Relaxed crystal structures

BiOS (P4/nmm), relaxed in r2SCAN+rVV10:
{"group": "P4/nmm", "origin": 2, "cell": {"a": 4.021, "c": 6.973}, "sites": [["Bi", "2c", 0.25, 0.25, 0.1736], ["O", "2a", 0.75, 0.25, 0], ["S", "2b", 0.75, 0.25, 0.5]]}

BiOS (P-1), relaxed in r2SCAN+rVV10:
{"group": "P-1", "cell": {"a": 7.946, "b": 4.023, "c": 29.536, "alpha": 83.28, "beta": 86.04, "gamma": 89.84}, "sites": [["S", "2i", 0.25, 0.052, 0.0004], ["O", "2i", 0.0984, 0.2625, 0.0005], ["O", "2i", 0.4009, 0.2622, 0.0006], ["O", "2i", 0.239, 0.8136, 0.0429], ["O", "2i", 0.2612, 0.8902, -0.0424], ["Bi", "2i", 0.9791, 0.432, 0.08], ["Bi", "2i", 0.4803, 0.432, 0.08], ["O", "2i", 0.9663, 0.897, 0.12], ["O", "2i", 0.4721, 0.8973, 0.1203], ["O", "2i", 0.22, 0.3795, 0.1202], ["O", "2i", 0.7182, 0.4034, 0.1224], ["Bi", "2i", 0.2089, 0.874, 0.1629], ["Bi", "2i", 0.7091, 0.8634, 0.163], ["S", "2i", 0.9564, 0.3136, 0.2066], ["S", "2i", 0.4351, 0.3107, 0.2097], ["Bi", "2i", 0.9232, 0.2219, 0.2915], ["Bi", "2i", 0.4256, 0.2138, 0.2947], ["S", "2i", 0.1715, 0.7536, 0.3123], ["S", "2i", 0.6787, 0.7576, 0.294], ["S", "2i", 0.5432, 0.1609, 0.5925], ["Bi", "2i", 0.4052, 0.7018, 0.5504], ["S", "2i", 0.1877, 0.2503, 0.4961], ["Bi", "2i", 0.0603, 0.7998, 0.4375], ["S", "2i", 0.8734, 0.3354, 0.3987]]}

BiOS (P2), relaxed in r2SCAN+rVV10:
{"group": "P2", "cell": {"a": 12.128, "b": 4.006, "c": 29.069, "beta": 89.65}, "sites": [["S", "1a", 0, 0.0442, 0], ["S", "2e", 0.3166, -0.0759, 0.0001], ["O", "2e", 0.098, 0.2596, 0], ["O", "2e", 0.9994, 0.8452, 0.0431], ["O", "2e", 0.3223, 0.1254, 0.0429], ["O", "2e", 0.2123, 0.7375, 0.0001], ["O", "2e", 0.6764, 0.1245, 0.0428], ["O", "2e", 0.5931, 0.6859, -0.0001], ["Bi", "2e", 0.1641, 0.4842, 0.08], ["Bi", "2e", 0.4985, 0.478, 0.0795], ["Bi", "2e", 0.8334, 0.4845, 0.0801], ["O", "2e", 0.1637, -0.0156, 0.1211], ["O", "2e", 0.4985, -0.015, 0.1189], ["O", "2e", 0.8323, -0.0154, 0.1212], ["O", "2e", -0.0021, 0.4743, 0.1217], ["O", "2e", 0.3336, 0.5018, 0.1198], ["O", "2e", 0.6629, 0.5009, 0.1201], ["Bi", "2e", -0.0023, -0.0159, 0.1627], ["Bi", "2e", 0.3313, -0.0297, 0.1627], ["Bi", "2e", 0.6628, -0.0271, 0.1624], ["S", "2e", 0.1654, 0.4941, 0.2079], ["S", "2e", 0.4969, 0.5045, 0.2075], ["S", "2e", 0.8289, 0.4932, 0.2088], ["Bi", "2e", 0.1706, 0.5028, 0.2937], ["Bi", "2e", 0.4902, 0.5058, 0.2948], ["Bi", "2e", 0.825, 0.5017, 0.2943], ["S", "2e", -0.0035, -0.001, 0.3034], ["S", "2e", 0.3295, -0.001, 0.3031], ["S", "2e", 0.6606, -0.0014, 0.3026], ["Bi", "2e", 0.0015, -0.0002, 0.4029], ["Bi", "2e", 0.6326, 0.0003, 0.4082], ["S", "2e", 0.1573, 0.4998, 0.4021], ["S", "2e", 0.4923, 0.5004, 0.4035], ["S", "2e", 0.83, 0.4999, 0.4051], ["S", "1b", 0, 0, 0.5], ["Bi", "2e", 0.1912, 0.5001, 0.497], ["S", "2e", 0.3404, 0.0001, 0.4978]]}

BiOS (P21/m), relaxed in r2SCAN+rVV10:
{"group": "P2_1/m", "cell": {"a": 4.029, "b": 8.009, "c": 29.001, "beta": 90}, "sites": [["Bi", "2a", 0, 0, 0], ["Bi", "2e", 0.4893, 0.25, 0.3361], ["Bi", "2e", 0.4976, 0.25, 0.6632], ["Bi", "2e", 0.4996, 0.25, 0.901], ["Bi", "4f", 0.0012, 0.5004, 0.5804], ["Bi", "4f", 0.0047, 0.0096, 0.2047], ["O", "2e", 0.013, 0.25, 0.6218], ["O", "2e", 0.0135, 0.25, 0.3784], ["O", "2e", 0.6471, 0.25, 0.5429], ["O", "2e", 0.648, 0.25, 0.457], ["O", "4f", 0.2373, 0.0997, 0.4998], ["O", "4f", 0.4991, 0.5002, 0.3792], ["S", "2e", 0.4474, 0.25, 0.4999], ["S", "2e", 0.4984, 0.25, 0.1956], ["S", "2e", 0.4999, 0.25, 0.0012], ["S", "2e", 0.5012, 0.25, 0.8026], ["S", "4f", 0, 0.5071, 0.0944], ["S", "4f", 0.0017, 0.0005, 0.2909]]}

BiOS (P21/m), no spin, relaxed in r2SCAN+rVV10:
{"group": "P2_1/m", "cell": {"a": 4.025, "b": 7.928, "c": 29.585, "beta": 85.48}, "sites": [["S", "2e", 0.0524, 0.25, 0], ["O", "4f", 0.2628, 0.0985, 0], ["O", "2e", 0.8278, 0.25, 0.0423], ["O", "2e", 0.8769, 0.25, -0.0423], ["Bi", "4f", 0.4541, -0.0002, 0.0794], ["O", "4f", 0.9309, -0.0001, 0.1193], ["O", "2e", 0.418, 0.25, 0.1205], ["O", "2e", 0.4422, 0.75, 0.1205], ["Bi", "2e", 0.9131, 0.25, 0.1617], ["Bi", "2e", 0.9017, 0.75, 0.1619], ["S", "4f", 0.3789, 0, 0.2069], ["Bi", "4f", 0.3277, -0.006, 0.2919], ["S", "2e", 0.8494, 0.25, 0.3034], ["S", "2e", 0.8444, 0.75, 0.3044], ["Bi", "2e", 0.8242, 0.25, 0.4059], ["Bi", "2e", 0.9074, 0.75, 0.4414], ["S", "4f", 0.2748, 0.0006, 0.4009], ["S", "2e", 0.6927, 0.25, 0.4963]]}

Bi6O4(SO4)S4 (P-1), no spin, relaxed in r2SCAN+rVV10:
{"group": "P-1", "cell": {"a": 7.966, "b": 4.024, "c": 21.016, "alpha": 84.28, "beta": 84.56, "gamma": 90}, "sites": [["S", "2i", 0.25, 0.0525, 0.0001], ["O", "2i", 0.099, 0.2628, 0.0001], ["O", "2i", 0.401, 0.2628, 0.0001], ["O", "2i", 0.235, 0.8209, 0.06], ["O", "2i", 0.265, 0.8838, -0.0599], ["Bi", "2i", 0.9719, 0.4421, 0.1123], ["Bi", "2i", 0.4719, 0.4421, 0.1123], ["O", "2i", 0.9577, 0.9125, 0.1687], ["O", "2i", 0.458, 0.9125, 0.1687], ["O", "2i", 0.2075, 0.3987, 0.1701], ["O", "2i", 0.7074, 0.4236, 0.1704], ["Bi", "2i", 0.1928, 0.8894, 0.2288], ["Bi", "2i", 0.6929, 0.878, 0.2286], ["S", "2i", 0.9273, 0.3461, 0.2922], ["S", "2i", 0.4266, 0.3461, 0.2922], ["Bi", "2i", 0.897, 0.2772, 0.4122], ["Bi", "2i", 0.3969, 0.2772, 0.4123], ["S", "2i", 0.1432, 0.7975, 0.4272], ["S", "2i", 0.6432, 0.7967, 0.4272]]}

BiOS (P-1), relaxed in r2SCAN+rVV10:
{"group": "P-1", "cell": {"a": 15.557, "b": 3.943, "c": 15.617, "alpha": 90.52, "beta": 82.78, "gamma": 89.52}, "sites": [["O", "2i", 0.9383, 0.2533, 0.0004], ["O", "2i", 0.1843, 0.2422, 0.0041], ["O", "2i", 0.438, 0.247, 0.0026], ["O", "2i", 0.6883, 0.252, -0.0047], ["Bi", "2i", 0.9274, 0.7571, 0.0791], ["Bi", "2i", 0.177, 0.7529, 0.084], ["Bi", "2i", 0.4265, 0.7539, 0.0846], ["Bi", "2i", 0.6731, 0.762, 0.0755], ["S", "2i", 0.7738, 0.4585, 0.2375], ["O", "2i", 0.6898, 0.6542, 0.2467], ["O", "2i", 0.8491, 0.6696, 0.2409], ["O", "2i", 0.7814, 0.2721, 0.1533], ["O", "2i", 0.7641, 0.2139, 0.3106], ["S", "2i", 0.0377, 0.2443, 0.18], ["S", "2i", 0.2949, 0.2473, 0.1721], ["S", "2i", 0.544, 0.2336, 0.1677], ["Bi", "2i", 0.7984, 0.2534, 0.4496], ["Bi", "2i", 0.0496, 0.2458, 0.34], ["Bi", "2i", 0.3218, 0.2416, 0.3306], ["Bi", "2i", 0.576, 0.2328, 0.3222], ["S", "2i", 0.9492, 0.7502, 0.409], ["S", "2i", 0.2025, 0.7403, 0.3652], ["S", "2i", 0.4625, 0.7257, 0.3685], ["S", "2i", 0.6858, 0.7582, 0.4719]]}

BiOS (P1), relaxed in r2SCAN+rVV10:
{"group": "P1", "cell": {"a": 7.976, "b": 4.023, "c": 29.325, "alpha": 90.13, "beta": 88.71, "gamma": 90}, "sites": [["S", "1a", 0.25, 0.052, 0], ["S", "1a", 0.75, 0.9472, -0.0004], ["O", "1a", 0.0991, 0.2624, -0.0003], ["O", "1a", 0.4008, 0.2624, -0.0003], ["O", "1a", 0.9009, 0.7368, -0.001], ["O", "1a", 0.5992, 0.737, -0.0009], ["O", "1a", 0.2464, 0.853, 0.0424], ["O", "1a", 0.2534, 0.8506, 0.9573], ["O", "1a", 0.7469, 0.1457, 0.0421], ["O", "1a", 0.7534, 0.1491, 0.957], ["Bi", "1a", -0.0075, 0.5017, 0.0811], ["Bi", "1a", 0.4933, 0.5016, 0.0815], ["Bi", "1a", 0.0065, 0.4974, 0.9217], ["Bi", "1a", 0.5063, 0.4975, 0.9217], ["O", "1a", -0.0122, 0.0018, 0.1203], ["O", "1a", 0.4934, 0.0018, 0.1206], ["O", "1a", 0.2395, 0.4837, 0.1203], ["O", "1a", 0.74, 0.5096, 0.1222], ["O", "1a", 0.01, -0.0035, 0.8807], ["O", "1a", 0.5097, -0.0033, 0.8807], ["O", "1a", 0.26, 0.4843, 0.8795], ["O", "1a", 0.7599, 0.5105, 0.8797], ["Bi", "1a", 0.2314, 0.0211, 0.1641], ["Bi", "1a", 0.7356, 0.0038, 0.1638], ["Bi", "1a", 0.263, -0.0007, 0.8392], ["Bi", "1a", 0.7634, -0.0083, 0.8392], ["S", "1a", -0.0079, 0.492, 0.2076], ["S", "1a", 0.477, 0.4939, 0.2079], ["S", "1a", 0.0166, 0.4961, 0.7923], ["S", "1a", 0.5178, 0.4963, 0.7921], ["Bi", "1a", 0.9681, 0.4869, 0.2954], ["Bi", "1a", 0.487, 0.4872, 0.2936], ["S", "1a", 0.2207, -0.0108, 0.3054], ["S", "1a", 0.7233, -0.0122, 0.2969], ["Bi", "1a", 0.1843, -0.0087, 0.4005], ["S", "1a", -0.0359, 0.4909, 0.3965], ["S", "1a", 0.4618, 0.491, 0.3968], ["Bi", "1a", 0.5346, 0.4921, 0.4805], ["S", "1a", 0.2903, -0.0076, 0.4997], ["S", "1a", 0.7849, -0.0077, 0.4931], ["Bi", "1a", 0.2744, -0.0065, 0.5872], ["Bi", "1a", 0.7806, -0.0066, 0.579], ["S", "1a", 0.0373, 0.4945, 0.5939], ["S", "1a", 0.5384, 0.4945, 0.592], ["Bi", "1a", 0.0223, 0.4952, 0.7078], ["Bi", "1a", 0.5265, 0.4953, 0.7078], ["S", "1a", 0.273, -0.0038, 0.6951], ["S", "1a", 0.7728, -0.0046, 0.6941]]}

BiOS (Cmce), relaxed in r2SCAN+rVV10:
{"group": "Cmce", "cell": {"a": 5.553, "b": 5.544, "c": 14.386}, "sites": [["Bi", "8f", 0, 0.0997, 0.1617], ["O", "8e", 0.25, 0.3258, 0.25], ["S", "8f", 0, 0.067, 0.4328]]}
